Relaxed structures from a DFT study of gaseous TiMe3; name: trimethyltitanium

They can include metastable forms and fragments. An ion may have rearranged or come apart. Learned potentials proposed many of the starting structures.

The neutral form of TiMe3 (3 C, 9 H and 1 Ti atoms, doublet), relaxed in ωB97X-D3(BJ):
13
pbc="F F F"
Ti -0.202 0.21 0.098
C -1.009 -1.461 1.06
H -1.899 -1.158 1.647
H -1.331 -2.237 0.343
H -0.287 -1.917 1.762
C -0.537 0.418 -1.956
H -0.895 -0.523 -2.41
H -1.314 1.189 -2.13
H 0.375 0.736 -2.492
C 1.533 1.057 0.9
H 2.265 1.322 0.116
H 1.275 1.987 1.444
H 2.027 0.377 1.618

The cation of TiMe3 (3 C, 9 H and 1 Ti atoms, charge +1, singlet), relaxed in ωB97X-D3(BJ):
13
pbc="F F F"
Ti -0.137 0.183 -0.832
C 1.082 -1.364 -0.515
H 1.405 -1.401 0.539
H 0.547 -2.296 -0.772
H 1.969 -1.238 -1.165
C 0.684 1.667 0.219
H 1.744 1.767 -0.079
H 0.622 1.465 1.301
H 0.131 2.598 -0.012
C -1.783 -0.281 0.194
H -1.527 -0.716 1.175
H -2.379 0.638 0.341
H -2.357 -1.021 -0.396

The anion of TiMe3 (3 C, 9 H and 1 Ti atoms, charge -1, triplet), relaxed in ωB97X-D3(BJ):
13
pbc="F F F"
Ti -0.109 -0.073 0.028
C 1.102 0.438 -1.764
H 1.184 1.535 -1.922
H 0.671 0.018 -2.698
H 2.143 0.051 -1.697
C 0.848 0.835 1.809
H 0.918 1.94 1.71
H 1.887 0.464 1.942
H 0.313 0.634 2.761
C -1.977 -1.291 -0.025
H -2.424 -1.458 0.976
H -1.799 -2.292 -0.47
H -2.756 -0.801 -0.648
